Relaxed structures from a DFT study of Na on W's site in free-standing monolayer 2H-WS2

They can include metastable forms and reference structures, such as a clean host or a free molecule. Learned potentials proposed many of the starting structures, and made any amorphous part.

A slab (NaS72W35, charge -1), relaxed in HSE06:
108
Lattice="18.9535 0 0 -9.4768 16.4142 0 0 0 19" pbc="T T F"
S 6.327 1.824 7.942
S 9.482 1.825 7.944
S 12.651 1.822 7.944
S -0.01 2.065 7.907
S 14.224 4.547 7.945
S 1.599 4.635 7.944
S 4.748 4.559 7.946
S 7.905 4.558 7.944
S 11.064 4.555 7.945
S -1.591 4.674 7.927
S -3.165 7.325 7.94
S 0.004 7.34 7.935
S 3.166 7.315 7.938
S 6.324 7.291 7.943
S 9.481 7.289 7.943
S 12.638 7.289 7.944
S -4.727 10.025 7.938
S -1.578 10.041 7.937
S 1.572 10.035 7.938
S 4.724 10.014 7.937
S 7.902 10.022 7.945
S 11.06 10.022 7.942
S -6.276 12.724 7.942
S 3.122 12.741 7.934
S 6.262 12.711 7.943
S -3.142 12.756 7.936
S -0.008 12.76 7.937
S -7.767 15.427 7.94
S 7.684 15.391 7.906
S -4.68 15.487 7.942
S -1.569 15.496 7.938
S 1.551 15.492 7.939
S 4.633 15.455 7.926
S 3.147 1.827 7.96
S 15.872 1.78 7.995
S 9.469 12.774 7.958
Na 18.909 0.026 9.5
W 4.745 2.73 9.502
W 7.904 2.736 9.502
W 11.066 2.731 9.501
W 14.241 2.721 9.5
W 1.608 2.825 9.501
W -1.512 2.893 9.5
W -3.173 5.513 9.501
W 0 5.542 9.501
W 3.177 5.509 9.502
W 6.326 5.471 9.502
W 9.483 5.467 9.502
W 12.644 5.465 9.501
W -4.739 8.214 9.501
W -1.579 8.231 9.502
W 1.583 8.226 9.502
W 4.741 8.206 9.502
W 7.902 8.2 9.501
W 11.059 8.201 9.501
W -6.3 10.915 9.501
W -3.151 10.941 9.501
W -0.004 10.945 9.501
W 3.144 10.93 9.501
W 6.295 10.908 9.501
W 9.484 10.939 9.501
W 4.677 13.644 9.5
W 7.835 13.609 9.5
W -7.836 13.658 9.501
W -4.702 13.657 9.501
W -1.574 13.672 9.501
W 1.559 13.666 9.501
W 6.217 16.277 9.499
W -6.27 16.37 9.501
W -3.126 16.412 9.502
W -0.006 16.411 9.501
W 3.116 16.406 9.5
S 3.147 1.826 11.043
S 15.872 1.779 11.004
S 9.468 12.775 11.042
S 6.327 1.824 11.061
S 9.483 1.825 11.059
S 12.652 1.822 11.057
S -0.011 2.064 11.094
S 14.224 4.546 11.057
S 1.599 4.635 11.058
S 4.747 4.559 11.058
S 7.905 4.558 11.06
S 11.064 4.555 11.058
S -1.591 4.673 11.074
S -3.165 7.324 11.063
S 0.004 7.34 11.068
S 3.166 7.315 11.065
S 6.324 7.291 11.06
S 9.481 7.289 11.06
S 12.638 7.289 11.059
S -4.727 10.025 11.065
S -1.578 10.041 11.066
S 1.572 10.035 11.065
S 4.725 10.015 11.065
S 7.902 10.023 11.057
S 11.06 10.022 11.061
S -6.276 12.724 11.06
S 3.123 12.741 11.067
S 6.263 12.712 11.057
S -3.142 12.756 11.067
S -0.008 12.761 11.065
S -7.768 15.427 11.061
S 7.684 15.391 11.092
S -4.68 15.487 11.061
S -1.568 15.496 11.065
S 1.552 15.492 11.062
S 4.634 15.455 11.073

A slab (NaS72W35, charge -1), relaxed in HSE06:
108
Lattice="18.9535 0 0 -9.4768 16.4142 0 0 0 19" pbc="T T F"
S 6.309 1.823 7.936
S 9.474 1.826 7.936
S 12.634 1.826 7.939
S 0.002 2.047 7.913
S -1.599 4.642 7.932
S 4.734 4.551 7.936
S 7.894 4.557 7.936
S 11.053 4.559 7.936
S 14.21 4.559 7.938
S 1.592 4.658 7.927
S -3.165 7.317 7.931
S -0.002 7.336 7.927
S 3.164 7.321 7.931
S 6.319 7.292 7.935
S 9.475 7.292 7.936
S 12.631 7.292 7.937
S -4.722 10.015 7.931
S -1.572 10.035 7.93
S 1.577 10.038 7.93
S 4.726 10.022 7.932
S 7.898 10.028 7.939
S 11.054 10.027 7.939
S -6.255 12.708 7.933
S -3.124 12.745 7.928
S 6.264 12.719 7.938
S 0.005 12.761 7.93
S 3.136 12.753 7.931
S -7.702 15.392 7.913
S 7.73 15.406 7.915
S -4.646 15.463 7.928
S -1.554 15.494 7.932
S 1.566 15.496 7.932
S 4.671 15.479 7.938
S 3.101 1.79 7.98
S 15.815 1.809 7.966
S 9.474 12.792 7.966
Na 0.006 0.004 9.499
W 9.48 -0.001 9.494
W 4.722 2.726 9.494
W 7.892 2.733 9.493
W 11.052 2.737 9.495
W 14.216 2.734 9.497
W -1.583 2.842 9.498
W 1.531 2.868 9.496
W -3.177 5.51 9.495
W -0.001 5.538 9.495
W 3.175 5.51 9.493
W 6.313 5.468 9.493
W 9.473 5.469 9.493
W 12.631 5.47 9.495
W -4.738 8.207 9.494
W -1.581 8.226 9.494
W 1.58 8.228 9.493
W 4.739 8.21 9.494
W 7.896 8.203 9.495
W 11.053 8.204 9.495
W -6.293 10.907 9.496
W -3.143 10.932 9.494
W 0.003 10.944 9.494
W 3.148 10.937 9.495
W 6.297 10.914 9.497
W 9.476 10.944 9.498
W -7.806 13.622 9.499
W -4.681 13.644 9.495
W 7.813 13.644 9.501
W -1.561 13.668 9.494
W 1.569 13.672 9.495
W 4.694 13.653 9.499
W -6.227 16.306 9.497
W -3.117 16.408 9.494
W 3.123 16.411 9.497
W 6.245 16.358 9.501
S 3.104 1.793 11.012
S 15.814 1.812 11.032
S 7.893 4.557 11.05
S 9.475 12.79 11.032
S 6.309 1.824 11.05
S 9.472 1.826 11.052
S 12.631 1.827 11.054
S 0.005 2.05 11.083
S -1.598 4.646 11.06
S 4.735 4.552 11.05
S 11.051 4.559 11.052
S 14.21 4.562 11.053
S 1.593 4.661 11.062
S -3.164 7.318 11.058
S -0.001 7.337 11.06
S 3.164 7.32 11.056
S 6.318 7.29 11.052
S 9.474 7.29 11.052
S 12.631 7.292 11.052
S -4.721 10.014 11.058
S -1.571 10.035 11.058
S 1.576 10.037 11.058
S 4.725 10.019 11.059
S 7.898 10.025 11.054
S 11.055 10.025 11.054
S -6.252 12.707 11.061
S -3.123 12.744 11.061
S 6.263 12.717 11.06
S 0.004 12.76 11.059
S 3.133 12.751 11.062
S -7.699 15.393 11.084
S 7.73 15.406 11.087
S -4.643 15.464 11.063
S -1.555 15.494 11.056
S 1.563 15.496 11.059
S 4.668 15.479 11.06

A slab (NaS72W35, charge -2, net moment 1 μB), relaxed in r2SCAN+rVV10:
108
Lattice="19.0199 0 0 -9.5099 16.4717 0 0 0 19" pbc="T T F"
S 6.349 1.833 7.945
S 9.515 1.834 7.944
S 12.688 1.832 7.942
S 0 2.018 7.922
S 1.605 4.641 7.941
S 4.763 4.58 7.944
S 7.931 4.578 7.945
S 11.1 4.577 7.944
S 14.271 4.572 7.941
S -1.594 4.661 7.93
S -3.17 7.343 7.937
S 3.174 7.338 7.936
S 6.346 7.322 7.943
S 9.514 7.323 7.944
S 12.682 7.321 7.943
S 0.004 7.355 7.934
S 4.737 10.048 7.936
S -4.735 10.055 7.937
S -1.578 10.07 7.935
S 1.578 10.067 7.936
S 7.931 10.07 7.943
S 11.096 10.071 7.942
S -6.271 12.76 7.933
S -3.139 12.797 7.935
S -0.003 12.804 7.936
S 3.133 12.789 7.932
S 6.268 12.751 7.932
S 7.726 15.441 7.905
S -7.763 15.462 7.924
S -4.689 15.539 7.942
S 1.561 15.549 7.937
S 4.667 15.523 7.931
S -1.568 15.551 7.937
S 3.166 1.827 7.957
S 15.896 1.804 7.975
S 9.51 12.862 7.975
W 4.759 2.747 9.506
W 7.932 2.748 9.507
W 11.102 2.745 9.505
W 14.282 2.74 9.502
W 1.598 2.818 9.502
W -1.54 2.856 9.501
W -3.179 5.528 9.503
W 0.001 5.547 9.503
W 3.185 5.527 9.505
W 6.347 5.494 9.506
W 9.515 5.493 9.506
W 12.687 5.49 9.504
W -4.749 8.239 9.504
W 4.753 8.235 9.505
W 7.929 8.24 9.505
W 11.099 8.24 9.504
W -1.581 8.254 9.504
W 1.587 8.251 9.504
W 6.313 10.948 9.502
W -6.312 10.954 9.504
W -3.152 10.975 9.505
W 0 10.98 9.504
W 3.153 10.97 9.503
W 9.514 10.997 9.503
W -7.809 13.709 9.502
W -4.705 13.699 9.505
W -1.57 13.72 9.505
W 1.567 13.716 9.504
W 4.697 13.692 9.501
W 7.811 13.685 9.501
W -6.271 16.445 9.504
W 6.248 16.391 9.5
W -3.131 16.466 9.506
W -0.002 16.469 9.506
W 3.128 16.464 9.503
Na 9.489 16.461 9.5
S 15.897 1.802 11.027
S 9.509 12.862 11.029
S 3.163 1.826 11.051
S 6.348 1.833 11.067
S 9.516 1.833 11.067
S 12.69 1.831 11.063
S -0.002 2.016 11.08
S 1.603 4.639 11.065
S 4.762 4.58 11.067
S 7.932 4.579 11.068
S 11.101 4.577 11.066
S 14.272 4.571 11.064
S -1.595 4.659 11.074
S -3.169 7.342 11.07
S 3.174 7.338 11.073
S 6.346 7.323 11.067
S 9.515 7.324 11.066
S 12.683 7.321 11.066
S 0.004 7.353 11.074
S -4.736 10.055 11.071
S -1.578 10.069 11.073
S 1.578 10.068 11.072
S 4.738 10.05 11.071
S 7.931 10.072 11.064
S 11.095 10.072 11.065
S -6.273 12.761 11.075
S -3.14 12.797 11.075
S -0.001 12.804 11.073
S 3.135 12.79 11.073
S 6.269 12.753 11.071
S 7.726 15.442 11.095
S -7.766 15.461 11.081
S -4.691 15.539 11.067
S 1.563 15.549 11.071
S 4.669 15.524 11.071
S -1.568 15.55 11.074

A slab (NaS72W35, charge -2, net moment 3 μB), relaxed in r2SCAN+rVV10:
108
Lattice="19.0199 0 0 -9.5099 16.4717 0 0 0 19" pbc="T T F"
S 6.337 1.831 7.944
S 9.51 1.832 7.939
S 12.684 1.831 7.937
S 0.003 2.015 7.897
S -1.593 4.646 7.933
S 1.597 4.644 7.937
S 4.754 4.573 7.945
S 7.924 4.575 7.943
S 11.096 4.576 7.94
S 14.268 4.574 7.939
S -3.171 7.339 7.936
S 3.173 7.337 7.939
S 6.342 7.319 7.942
S 9.51 7.321 7.941
S 12.679 7.321 7.939
S 0.002 7.352 7.935
S -4.739 10.056 7.936
S -1.578 10.069 7.935
S 1.58 10.068 7.935
S 4.741 10.054 7.935
S 7.928 10.068 7.94
S 11.095 10.069 7.94
S -6.283 12.769 7.934
S -3.143 12.796 7.934
S 0 12.805 7.933
S 3.143 12.795 7.93
S 6.287 12.767 7.929
S -7.763 15.465 7.899
S -4.689 15.531 7.935
S 1.568 15.55 7.933
S 4.691 15.531 7.928
S 7.769 15.466 7.891
S -1.569 15.55 7.936
S 3.14 1.813 7.972
S 15.884 1.813 7.965
S 9.512 12.847 7.965
Na 0.001 0.001 9.497
W 4.748 2.741 9.507
W 7.926 2.744 9.504
W 11.097 2.744 9.5
W 14.275 2.74 9.498
W -1.568 2.84 9.502
W 1.57 2.839 9.507
W -3.178 5.523 9.501
W 0.001 5.542 9.505
W 3.18 5.522 9.506
W 6.34 5.491 9.505
W 9.511 5.491 9.502
W 12.682 5.491 9.5
W -4.752 8.237 9.501
W 4.754 8.237 9.503
W 7.925 8.237 9.502
W 11.096 8.237 9.501
W -1.584 8.252 9.503
W 1.586 8.252 9.504
W -6.316 10.958 9.502
W -3.155 10.974 9.502
W 0.001 10.981 9.501
W 3.157 10.974 9.501
W 6.318 10.957 9.5
W 9.51 10.991 9.501
W -7.835 13.692 9.502
W -4.71 13.702 9.503
W -1.57 13.718 9.502
W 1.573 13.718 9.499
W 4.712 13.701 9.497
W 7.838 13.694 9.499
W -6.264 16.411 9.507
W 6.269 16.411 9.496
W -3.137 16.463 9.505
W 0.001 16.469 9.501
W 3.139 16.464 9.497
S 3.14 1.812 11.042
S 15.882 1.81 11.032
S 9.509 12.847 11.036
S 6.34 1.83 11.066
S 9.513 1.831 11.063
S 12.685 1.829 11.059
S -0.001 2.011 11.109
S -1.595 4.644 11.072
S 1.596 4.645 11.075
S 4.755 4.574 11.067
S 7.927 4.575 11.064
S 11.097 4.575 11.061
S 14.267 4.572 11.061
S -3.172 7.339 11.068
S 3.173 7.34 11.071
S 6.343 7.321 11.065
S 9.511 7.322 11.063
S 12.679 7.32 11.062
S 0 7.353 11.072
S -4.74 10.055 11.068
S -1.578 10.07 11.069
S 1.581 10.071 11.069
S 4.742 10.057 11.067
S 7.927 10.069 11.062
S 11.094 10.069 11.062
S -6.284 12.768 11.072
S -3.141 12.795 11.071
S 0.002 12.806 11.068
S 3.145 12.797 11.067
S 6.286 12.769 11.067
S -7.767 15.465 11.108
S -4.688 15.53 11.075
S -1.565 15.549 11.068
S 1.571 15.55 11.065
S 4.692 15.532 11.066
S 7.769 15.466 11.102

A slab (NaS72W35, charge -2, net moment 1 μB), relaxed in HSE06:
108
Lattice="18.9535 0 0 -9.4768 16.4142 0 0 0 19" pbc="T T F"
S 6.323 1.826 7.943
S 9.479 1.826 7.943
S 12.641 1.825 7.944
S -0.004 2.019 7.923
S -1.592 4.644 7.932
S 1.595 4.627 7.941
S 4.743 4.563 7.943
S 7.901 4.561 7.943
S 11.059 4.56 7.944
S 14.218 4.557 7.943
S -3.161 7.317 7.937
S 0.001 7.329 7.934
S 3.161 7.312 7.936
S 6.321 7.296 7.943
S 9.479 7.297 7.944
S 12.635 7.295 7.943
S -4.721 10.018 7.937
S -1.574 10.034 7.936
S 1.571 10.032 7.936
S 4.719 10.014 7.937
S 7.901 10.034 7.944
S 11.055 10.034 7.943
S -6.25 12.713 7.933
S 3.121 12.745 7.934
S 6.245 12.708 7.935
S -3.129 12.751 7.934
S -0.003 12.758 7.936
S -7.729 15.401 7.922
S 7.692 15.384 7.906
S -4.672 15.482 7.941
S -1.563 15.495 7.936
S 1.555 15.494 7.937
S 4.651 15.469 7.935
S 3.147 1.817 7.961
S 15.834 1.798 7.978
S 9.474 12.813 7.978
W 4.739 2.736 9.5
W 7.901 2.738 9.5
W 11.059 2.736 9.5
W 14.227 2.731 9.5
W -1.545 2.848 9.5
W 1.586 2.815 9.5
W -3.171 5.509 9.5
W -0.001 5.529 9.5
W 3.172 5.507 9.5
W 6.322 5.473 9.5
W 9.479 5.473 9.5
W 12.639 5.471 9.5
W -4.735 8.209 9.5
W -1.578 8.224 9.5
W 1.579 8.222 9.5
W 4.734 8.205 9.5
W 7.899 8.209 9.5
W 11.057 8.209 9.5
W -6.291 10.914 9.5
W -3.143 10.935 9.5
W -0.002 10.942 9.5
W 3.14 10.931 9.5
W 6.289 10.909 9.5
W 9.479 10.955 9.5
W -4.689 13.649 9.5
W 4.678 13.644 9.5
W 7.784 13.633 9.5
W -7.783 13.652 9.5
W -1.566 13.671 9.5
W 1.56 13.668 9.5
W 6.222 16.338 9.5
W -6.246 16.379 9.5
W -3.121 16.408 9.5
W -0.003 16.411 9.5
W 3.116 16.406 9.5
Na 9.456 16.401 9.499
S 3.147 1.817 11.039
S 15.834 1.798 11.022
S 9.474 12.813 11.022
S 6.323 1.826 11.057
S 9.479 1.826 11.057
S 12.641 1.825 11.056
S -0.004 2.018 11.077
S -1.592 4.644 11.067
S 1.595 4.627 11.059
S 4.743 4.563 11.057
S 7.901 4.561 11.057
S 11.059 4.56 11.056
S 14.218 4.557 11.057
S -3.161 7.317 11.062
S 0.001 7.329 11.066
S 3.161 7.312 11.064
S 6.321 7.296 11.057
S 9.479 7.297 11.056
S 12.636 7.295 11.057
S -4.721 10.018 11.062
S -1.574 10.034 11.064
S 1.571 10.032 11.064
S 4.719 10.014 11.063
S 7.901 10.034 11.056
S 11.055 10.034 11.057
S -6.25 12.713 11.067
S 3.121 12.745 11.066
S 6.245 12.708 11.065
S -3.129 12.751 11.066
S -0.003 12.758 11.064
S -7.73 15.401 11.078
S 7.692 15.384 11.094
S -4.672 15.482 11.059
S -1.563 15.495 11.064
S 1.555 15.494 11.063
S 4.651 15.469 11.065

A slab (NaS72W35, charge -2, net moment 3 μB), relaxed in HSE06:
108
Lattice="18.9535 0 0 -9.4768 16.4142 0 0 0 19" pbc="T T F"
S 6.316 1.823 7.944
S 9.477 1.825 7.944
S 12.638 1.823 7.946
S 0 2.017 7.899
S -1.59 4.633 7.936
S 1.59 4.633 7.935
S 4.737 4.558 7.944
S 7.898 4.559 7.944
S 11.057 4.559 7.945
S 14.216 4.558 7.946
S -3.161 7.314 7.939
S 0 7.329 7.936
S 3.161 7.315 7.938
S 6.319 7.295 7.943
S 9.477 7.295 7.945
S 12.635 7.294 7.944
S -4.723 10.019 7.939
S -1.573 10.034 7.938
S 1.574 10.035 7.938
S 4.723 10.02 7.939
S 7.898 10.033 7.945
S 11.056 10.032 7.945
S -6.259 12.72 7.935
S -3.129 12.749 7.936
S 3.13 12.75 7.937
S 6.259 12.721 7.936
S 0 12.76 7.938
S -7.73 15.405 7.899
S 7.73 15.406 7.901
S -4.669 15.474 7.935
S -1.561 15.494 7.939
S 1.562 15.494 7.94
S 4.669 15.474 7.937
S 3.128 1.806 7.972
S 15.825 1.806 7.974
S 9.477 12.802 7.974
Na 0 0 9.499
W 4.732 2.732 9.499
W 7.897 2.735 9.501
W 11.057 2.735 9.502
W 14.222 2.732 9.502
W -1.566 2.837 9.501
W 1.566 2.837 9.499
W -3.169 5.505 9.501
W 0 5.526 9.5
W 3.169 5.505 9.5
W 6.317 5.471 9.5
W 9.477 5.471 9.501
W 12.636 5.471 9.502
W -4.736 8.208 9.502
W -1.579 8.224 9.501
W 1.579 8.224 9.501
W 4.736 8.208 9.501
W 7.897 8.208 9.501
W 11.057 8.208 9.501
W -6.293 10.917 9.501
W -3.144 10.934 9.501
W 0 10.943 9.502
W 3.144 10.935 9.502
W 6.294 10.917 9.501
W 9.477 10.95 9.501
W -7.803 13.64 9.5
W 7.803 13.64 9.501
W -4.691 13.651 9.501
W -1.565 13.669 9.501
W 1.565 13.669 9.502
W 4.691 13.651 9.502
W -6.237 16.352 9.5
W -3.125 16.406 9.5
W 0 16.411 9.502
W 3.125 16.406 9.503
W 6.237 16.352 9.502
S 3.128 1.806 11.026
S 15.826 1.806 11.029
S 9.477 12.803 11.028
S 6.315 1.823 11.056
S 9.476 1.825 11.059
S 12.638 1.824 11.058
S 0.001 2.016 11.1
S -1.589 4.633 11.066
S 1.59 4.632 11.065
S 4.737 4.558 11.056
S 7.897 4.559 11.057
S 11.056 4.559 11.058
S 14.217 4.558 11.058
S -3.161 7.314 11.063
S 0 7.328 11.066
S 3.161 7.314 11.062
S 6.319 7.294 11.058
S 9.477 7.295 11.057
S 12.634 7.294 11.059
S -4.723 10.019 11.063
S -1.573 10.034 11.065
S 1.574 10.034 11.065
S 4.723 10.019 11.063
S 7.898 10.033 11.057
S 11.056 10.033 11.057
S -6.259 12.721 11.066
S -3.13 12.75 11.066
S 3.13 12.749 11.067
S 6.26 12.721 11.067
S 0 12.759 11.065
S -7.731 15.406 11.1
S 7.732 15.406 11.101
S -4.67 15.475 11.065
S -1.562 15.495 11.063
S 1.562 15.494 11.064
S 4.67 15.474 11.067

A slab (NaS72W35, charge -2, net moment 1 μB), relaxed in HSE06:
108
Lattice="18.9535 0 0 -9.4768 16.4142 0 0 0 19" pbc="T T F"
S 6.314 1.822 7.941
S 9.477 1.823 7.939
S 12.64 1.822 7.94
S 0 2.058 7.904
S -1.593 4.649 7.933
S 1.594 4.649 7.933
S 4.737 4.554 7.941
S 7.897 4.556 7.94
S 11.057 4.556 7.94
S 14.217 4.554 7.941
S -3.164 7.319 7.934
S 0 7.337 7.93
S 3.164 7.319 7.934
S 6.319 7.291 7.939
S 9.477 7.29 7.939
S 12.634 7.291 7.939
S -4.725 10.02 7.933
S -1.574 10.037 7.932
S 1.574 10.037 7.932
S 4.725 10.02 7.933
S 7.897 10.025 7.94
S 11.056 10.026 7.94
S -6.268 12.719 7.939
S -3.131 12.748 7.931
S 3.131 12.748 7.931
S 6.268 12.719 7.939
S 0 12.759 7.931
S -7.728 15.408 7.922
S 7.728 15.408 7.922
S -4.66 15.47 7.931
S -1.56 15.493 7.934
S 1.56 15.493 7.934
S 4.66 15.47 7.931
S 3.117 1.802 7.977
S 15.837 1.802 7.976
S 9.477 12.782 7.961
Na 0 0.024 9.502
W 4.729 2.727 9.498
W 7.896 2.733 9.497
W 11.058 2.733 9.496
W 14.224 2.727 9.498
W -1.562 2.855 9.499
W 1.562 2.855 9.499
W -3.173 5.512 9.497
W 0 5.54 9.497
W 3.174 5.512 9.497
W 6.317 5.468 9.497
W 9.477 5.468 9.496
W 12.637 5.468 9.496
W -4.738 8.21 9.496
W -1.58 8.228 9.496
W 1.58 8.228 9.496
W 4.738 8.21 9.496
W 7.898 8.202 9.496
W 11.056 8.202 9.496
W -6.294 10.913 9.497
W -3.145 10.935 9.496
W 0 10.944 9.495
W 3.146 10.935 9.496
W 6.294 10.913 9.497
W 9.477 10.942 9.498
W -7.83 13.633 9.499
W -4.688 13.649 9.497
W 4.688 13.65 9.497
W 7.83 13.633 9.499
W -1.565 13.668 9.496
W 1.565 13.668 9.496
W -6.238 16.329 9.499
W 6.238 16.329 9.499
W -3.121 16.405 9.497
W 0 16.409 9.496
W 3.121 16.405 9.497
S 3.118 1.803 11.021
S 15.835 1.803 11.021
S 9.477 12.78 11.037
S 6.315 1.822 11.054
S 9.477 1.823 11.053
S 12.639 1.822 11.054
S 0 2.061 11.096
S 4.738 4.555 11.053
S 7.897 4.556 11.053
S 11.057 4.556 11.053
S 14.216 4.555 11.053
S -1.594 4.651 11.063
S 1.594 4.651 11.063
S -3.164 7.32 11.059
S 0 7.339 11.063
S 3.164 7.32 11.059
S 6.319 7.291 11.054
S 9.477 7.29 11.054
S 12.635 7.291 11.053
S -4.724 10.019 11.06
S -1.574 10.037 11.06
S 1.574 10.037 11.06
S 4.724 10.02 11.06
S 7.897 10.025 11.054
S 11.057 10.025 11.054
S -6.266 12.718 11.057
S -3.13 12.748 11.062
S 3.13 12.748 11.062
S 6.266 12.718 11.057
S 0 12.759 11.06
S -7.725 15.407 11.078
S 7.726 15.407 11.078
S -4.658 15.469 11.065
S -1.559 15.492 11.059
S 1.56 15.492 11.059
S 4.658 15.469 11.065

A slab (NaS72W35, charge +1), relaxed in rev-vdW-DF2:
108
Lattice="19.0394 0 0 -9.5197 16.4886 0 0 0 19" pbc="T T F"
S 3.144 1.815 7.949
S 6.349 1.837 7.922
S 9.521 1.837 7.922
S 12.691 1.837 7.925
S -0.001 2.042 7.895
S 4.765 4.579 7.921
S 7.936 4.581 7.923
S 11.104 4.581 7.924
S 14.274 4.579 7.924
S -1.606 4.665 7.918
S 1.605 4.665 7.917
S -3.18 7.349 7.919
S 3.179 7.35 7.918
S 6.352 7.326 7.92
S 9.52 7.326 7.924
S 12.688 7.325 7.921
S 0 7.362 7.915
S -4.745 10.061 7.92
S -1.581 10.08 7.918
S 1.582 10.08 7.919
S 4.745 10.062 7.92
S 7.936 10.073 7.924
S 11.103 10.072 7.924
S -6.282 12.765 7.919
S -3.144 12.807 7.917
S 0.001 12.819 7.919
S 3.144 12.808 7.918
S 6.282 12.766 7.921
S -7.751 15.466 7.895
S -4.677 15.546 7.918
S 4.676 15.547 7.921
S 7.75 15.468 7.898
S -1.565 15.567 7.92
S 1.566 15.567 7.921
S 15.894 1.815 7.951
S 9.519 12.858 7.952
Na 0 0 9.496
W 6.386 0.003 9.5
W 9.52 0.004 9.501
W 12.654 0.003 9.503
W 4.754 2.745 9.499
W 7.935 2.75 9.5
W 11.104 2.75 9.501
W 14.285 2.745 9.502
W -1.57 2.856 9.499
W 1.57 2.856 9.499
W 3.195 5.529 9.498
W 6.349 5.497 9.499
W 9.52 5.496 9.5
W 12.69 5.497 9.501
W 15.844 5.529 9.5
W 0 5.551 9.499
W 4.763 8.242 9.5
W 7.933 8.242 9.5
W 11.106 8.242 9.501
W 14.276 8.242 9.501
W -1.588 8.26 9.5
W 1.588 8.26 9.5
W -3.16 10.984 9.501
W 0 10.992 9.501
W 3.16 10.984 9.502
W 6.329 10.957 9.502
W 9.52 10.999 9.501
W 12.711 10.957 9.501
W -7.831 13.701 9.5
W -4.712 13.713 9.5
W -1.572 13.734 9.501
W 1.573 13.734 9.502
W 4.712 13.713 9.503
W 7.831 13.701 9.503
W -6.261 16.42 9.5
W 6.261 16.421 9.501
S 3.145 1.816 11.049
S 6.348 1.838 11.076
S 9.519 1.838 11.08
S 12.691 1.838 11.079
S 15.895 1.816 11.051
S 0.001 2.04 11.102
S 4.765 4.579 11.076
S 7.935 4.582 11.076
S 11.104 4.582 11.077
S 14.274 4.58 11.078
S -1.605 4.665 11.081
S 1.606 4.665 11.08
S -3.179 7.349 11.081
S 3.179 7.348 11.08
S 6.351 7.325 11.079
S 9.519 7.326 11.077
S 12.688 7.326 11.08
S 0 7.361 11.084
S -4.745 10.061 11.082
S -1.581 10.079 11.083
S 1.581 10.079 11.083
S 4.745 10.06 11.082
S 7.937 10.072 11.078
S 11.103 10.072 11.078
S -6.283 12.766 11.082
S -3.144 12.808 11.085
S -0.001 12.818 11.084
S 3.144 12.807 11.087
S 6.283 12.765 11.084
S 9.521 12.858 11.051
S -7.751 15.469 11.103
S -4.676 15.547 11.082
S 4.678 15.547 11.085
S 7.754 15.469 11.105
S -1.566 15.568 11.082
S 1.565 15.567 11.083
